Relaxed structures: F-43m AlSb(110) on I4/mmm Ca4Sb2O(001)

5 cells of AlSb(110) on 6 of Ca4Sb2O(001), with [1-11] along [2-10]; the film is strained by +1.8% and −4.0% in the plane and +0.2% along its normal. The learned potential PET-MAD placed the film on the substrate, for up to three pairs of terminations. DFT then relaxed up to 6 Å on each side of the interface, with the rest of the substrate held and the rest of the film rigid, and the same atoms of each slab alone.

The interface (55 Al, 72 Ca, 18 O and 91 Sb atoms), relaxed in r2SCAN+rVV10:
236
Lattice="4.679 9.358 0 -9.358 9.358 0 0 0 60.48" pbc="T T F"
Ca 0 0 7.271
Ca -4.679 4.679 7.271
Ca 0 4.679 7.271
Ca -4.679 9.357 7.271
Ca 0 9.357 7.271
Ca -4.679 14.036 7.271
Sb -2.343 7.02 7.507
Sb 2.336 7.02 7.507
Sb -7.022 11.699 7.507
Sb -2.343 11.699 7.507
Sb 2.336 11.699 7.507
Sb -2.343 16.378 7.507
O 0 4.677 9.74
O -4.679 9.356 9.74
O 0 9.356 9.74
O 4.679 9.356 9.74
O -4.679 14.035 9.74
O 0 14.035 9.74
Ca 0.001 2.338 9.798
Ca -2.341 4.676 9.797
Ca 2.338 4.676 9.797
Ca -4.678 7.017 9.798
Ca 0.001 7.017 9.798
Ca -7.02 9.355 9.797
Ca -2.341 9.355 9.797
Ca 2.338 9.355 9.797
Ca -4.678 11.696 9.798
Ca 0.001 11.696 9.798
Ca -2.341 14.034 9.797
Ca -4.678 16.375 9.798
Sb -2.339 2.339 12.065
Sb -7.018 7.018 12.065
Sb -2.34 7.018 12.065
Sb 2.34 7.018 12.065
Sb -7.019 11.697 12.065
Sb -2.34 11.697 12.065
Ca 0 0 12.487
Ca -4.679 4.679 12.487
Ca 0 4.679 12.487
Ca -4.679 9.358 12.487
Ca 0 9.358 12.487
Ca -4.679 14.037 12.487
Ca -2.339 2.339 15.241
Ca -7.019 7.019 15.241
Ca -2.34 7.018 15.241
Ca 2.34 7.018 15.241
Ca -7.019 11.697 15.241
Ca -2.34 11.697 15.241
Sb 0 0 15.663
Sb -4.679 4.679 15.663
Sb 0 4.679 15.663
Sb -4.679 9.358 15.663
Sb 0 9.358 15.663
Sb -4.679 14.037 15.663
O -2.339 2.339 17.927
Ca 0 2.339 17.927
Ca -2.34 4.679 17.927
Ca 2.34 4.679 17.927
O -7.018 7.018 17.927
Ca -4.679 7.018 17.927
O -2.34 7.018 17.927
Ca 0 7.018 17.927
O 2.34 7.018 17.927
Ca -7.019 9.358 17.927
Ca -2.34 9.358 17.927
Ca 2.339 9.358 17.927
O -7.019 11.697 17.927
Ca -4.679 11.697 17.927
O -2.34 11.697 17.927
Ca 0 11.697 17.927
Ca -2.339 14.037 17.927
Ca -4.679 16.376 17.927
Sb 0 0 20.191
Sb -4.679 4.679 20.191
Sb 0 4.679 20.191
Sb -4.679 9.358 20.191
Sb 0 9.358 20.191
Sb -4.679 14.037 20.191
Ca -2.339 2.339 20.613
Ca -7.018 7.018 20.613
Ca -2.34 7.018 20.613
Ca 2.34 7.018 20.613
Ca -7.019 11.697 20.613
Ca -2.34 11.697 20.613
Ca 0 0 23.367
Ca -4.679 4.679 23.367
Ca 0 4.679 23.367
Ca -4.679 9.358 23.367
Ca 0 9.358 23.367
Ca -4.679 14.037 23.367
Sb -2.339 2.339 23.789
Sb -7.018 7.018 23.789
Sb -2.34 7.018 23.789
Sb 2.34 7.018 23.789
Sb -7.019 11.697 23.789
Sb -2.34 11.697 23.789
O -4.64 9.368 25.719
Ca -2.345 4.663 25.945
Ca -0.018 2.329 26.016
O 0.033 4.659 26.039
Ca -4.705 7.051 26.002
Ca -0.021 11.718 26.029
O -0.03 14.047 25.979
Ca -2.346 14.093 26.021
Ca -4.673 16.434 25.994
Ca 2.328 4.654 26.055
Ca -0.022 7.006 26.104
Ca -2.379 9.328 26.081
Ca -6.957 9.362 26.059
O -0.054 9.369 26.113
Ca 2.288 9.39 26.079
O 4.641 9.377 26.123
Ca -4.626 11.657 26.057
O -4.709 14.064 26.068
Sb -2.348 2.415 28.147
Sb -2.38 6.851 28.248
Sb -2.42 16.445 28.161
Sb -6.761 11.558 28.365
Sb -2.301 11.831 28.546
Ca -4.681 14.166 28.511
Ca -4.65 4.719 28.562
Sb 2.139 7.017 28.574
Ca -0.05 0.088 28.693
Ca -0.087 4.548 28.725
Ca -0.039 9.509 28.738
Ca -4.66 8.785 29.531
Al -6.075 11.768 31.14
Al -2.163 13.117 31.128
Sb 0.708 2.792 31.345
Sb -5.492 6.178 31.282
Al 1.01 7.557 31.273
Sb -1.619 8.379 31.327
Sb 1.885 10.024 31.311
Al -2.876 6.107 31.408
Sb -4.637 13.932 31.459
Al -0.376 0.593 32.13
Sb -5.048 10.025 33.168
Sb -1.316 11.962 33.42
Sb -2.259 4.451 33.461
Sb 1.49 6.237 33.531
Al -6.079 7.588 33.458
Al -2.399 9.58 33.526
Al 1.264 11.42 33.491
Sb -4.014 17.439 33.594
Al 0.281 3.904 33.694
Al -5.294 15.125 33.66
Al -5.688 11.307 35.556
Al -0.126 0.171 35.717
Al -2.943 5.79 35.672
Sb -5.519 6.304 35.708
Al 0.792 7.689 35.673
Sb -1.807 8.173 35.701
Sb 1.961 10.06 35.679
Al -1.974 13.283 35.652
Sb -4.571 13.705 35.749
Sb 1.089 2.497 35.755
Al 0.346 3.917 37.865
Sb -2.248 4.42 37.865
Sb 1.495 6.291 37.865
Al -6.204 7.66 37.865
Al -2.461 9.532 37.865
Sb -5.055 10.035 37.865
Al 1.282 11.404 37.865
Sb -1.312 11.906 37.865
Al -5.268 15.147 37.865
Sb -4.119 17.521 37.865
Al -0.121 0.174 40.048
Sb 1.028 2.548 40.048
Al -2.929 5.789 40.048
Sb -5.523 6.291 40.048
Al 0.814 7.66 40.048
Sb -1.78 8.163 40.048
Sb 1.963 10.035 40.048
Al -5.736 11.404 40.048
Al -1.993 13.275 40.048
Sb -4.587 13.778 40.048
Al 0.346 3.917 42.232
Sb -2.248 4.42 42.231
Sb 1.495 6.291 42.231
Al -6.204 7.66 42.232
Al -2.461 9.532 42.232
Sb -5.055 10.035 42.231
Al 1.282 11.404 42.232
Sb -1.312 11.906 42.231
Al -5.268 15.147 42.232
Sb -4.119 17.521 42.231
Al -0.121 0.174 44.415
Sb 1.028 2.548 44.415
Al -2.929 5.789 44.415
Sb -5.523 6.291 44.415
Al 0.814 7.66 44.415
Sb -1.78 8.163 44.415
Sb 1.963 10.035 44.415
Al -5.736 11.404 44.415
Al -1.993 13.275 44.415
Sb -4.587 13.778 44.415
Al 0.346 3.917 46.598
Sb -2.248 4.42 46.598
Sb 1.495 6.291 46.598
Al -6.204 7.66 46.598
Al -2.461 9.532 46.598
Sb -5.055 10.035 46.598
Al 1.282 11.404 46.598
Sb -1.312 11.906 46.598
Al -5.268 15.147 46.598
Sb -4.119 17.521 46.598
Al -0.128 0.191 48.754
Sb 1.019 2.574 48.804
Al -2.936 5.806 48.754
Sb -5.532 6.317 48.804
Al 0.807 7.678 48.754
Sb -1.788 8.188 48.804
Sb 1.955 10.06 48.804
Al -5.743 11.421 48.754
Al -2 13.292 48.754
Sb -4.596 13.803 48.804
Sb -2.236 4.41 50.915
Sb 1.507 6.282 50.915
Sb -5.044 10.025 50.915
Sb -1.301 11.896 50.915
Sb -4.108 17.511 50.915
Al 0.363 3.895 51.06
Al -6.188 7.638 51.06
Al -2.445 9.51 51.06
Al 1.299 11.382 51.06
Al -5.252 15.125 51.06
Al -0.353 0.63 52.55
Al -3.16 6.245 52.55
Al 0.583 8.116 52.55
Al -5.968 11.86 52.55
Al -2.225 13.731 52.55
Sb 0.935 2.731 53.399
Sb -5.615 6.475 53.399
Sb -1.872 8.346 53.399
Sb 1.871 10.218 53.399
Sb -4.68 13.961 53.399

The strained slab of F-43m AlSb(110) alone (55 Al and 55 Sb atoms), relaxed in r2SCAN+rVV10:
110
Lattice="4.679 9.358 0 -9.358 9.358 0 0 0 35.84" pbc="T T F"
Sb 0.713 2.885 6.746
Sb -5.837 6.629 6.746
Sb -2.094 8.501 6.746
Sb 1.649 10.371 6.746
Sb -4.901 14.115 6.746
Al -0.569 0.77 7.576
Al -3.376 6.386 7.576
Al 0.367 8.257 7.576
Al -6.184 12 7.576
Al -2.44 13.872 7.576
Al 0.136 4.044 9.093
Al -6.415 7.787 9.093
Al -2.672 9.659 9.093
Al 1.072 11.53 9.093
Al -5.479 15.273 9.093
Sb -2.459 4.555 9.227
Sb 1.284 6.426 9.228
Sb -5.266 10.17 9.227
Sb -1.523 12.042 9.227
Sb -4.331 17.656 9.228
Sb 0.795 2.727 11.347
Sb -5.755 6.47 11.347
Sb -2.012 8.342 11.347
Sb 1.731 10.213 11.347
Sb -4.82 13.956 11.347
Al -3.16 5.957 11.396
Al 0.583 7.829 11.396
Al 4.326 9.7 11.396
Al -5.968 11.572 11.396
Al -2.224 13.444 11.396
Al 0.123 4.072 13.554
Sb -2.471 4.574 13.554
Sb 1.272 6.446 13.554
Al -6.428 7.815 13.554
Al -2.684 9.686 13.554
Sb -5.278 10.189 13.554
Al 1.059 11.558 13.554
Sb -1.535 12.061 13.554
Al -5.492 15.301 13.554
Sb -4.343 17.675 13.554
Sb 0.804 2.703 15.737
Al -3.152 5.943 15.738
Sb -5.746 6.446 15.737
Al 0.591 7.815 15.738
Sb -2.003 8.317 15.737
Al 4.334 9.686 15.738
Sb 1.74 10.189 15.737
Al -5.96 11.558 15.738
Al -2.216 13.43 15.738
Sb -4.811 13.932 15.737
Al 0.123 4.072 17.921
Sb -2.471 4.574 17.921
Sb 1.272 6.446 17.921
Al -6.428 7.815 17.921
Al -2.684 9.686 17.921
Sb -5.278 10.189 17.921
Al 1.059 11.558 17.921
Sb -1.535 12.061 17.921
Al -5.492 15.301 17.921
Sb -4.343 17.675 17.921
Sb 0.804 2.703 20.104
Al -3.152 5.943 20.104
Sb -5.746 6.446 20.104
Al 0.591 7.815 20.104
Sb -2.003 8.317 20.104
Al 4.334 9.686 20.104
Sb 1.74 10.189 20.104
Al -5.96 11.558 20.104
Al -2.216 13.43 20.104
Sb -4.811 13.932 20.104
Al 0.123 4.072 22.287
Sb -2.471 4.574 22.287
Sb 1.272 6.446 22.287
Al -6.428 7.815 22.287
Al -2.684 9.686 22.287
Sb -5.278 10.189 22.287
Al 1.059 11.558 22.287
Sb -1.535 12.061 22.287
Al -5.492 15.301 22.287
Sb -4.343 17.675 22.287
Al -3.159 5.96 24.444
Al 0.584 7.832 24.444
Al 4.327 9.703 24.444
Al -5.966 11.575 24.444
Al -2.223 13.447 24.444
Sb 0.796 2.728 24.493
Sb -5.755 6.471 24.493
Sb -2.012 8.343 24.493
Sb 1.731 10.214 24.493
Sb -4.819 13.958 24.493
Sb -2.46 4.564 26.605
Sb 1.284 6.436 26.605
Sb -5.267 10.179 26.605
Sb -1.524 12.051 26.605
Sb -4.331 17.666 26.605
Al 0.139 4.05 26.749
Al -6.411 7.793 26.749
Al -2.668 9.664 26.749
Al 1.075 11.536 26.749
Al -5.475 15.279 26.749
Al -0.576 0.784 28.24
Al -3.384 6.399 28.24
Al 0.36 8.271 28.24
Al -6.191 12.014 28.24
Al -2.448 13.886 28.24
Sb 0.712 2.886 29.088
Sb -5.839 6.629 29.088
Sb -2.096 8.501 29.088
Sb 1.648 10.372 29.088
Sb -4.903 14.116 29.088
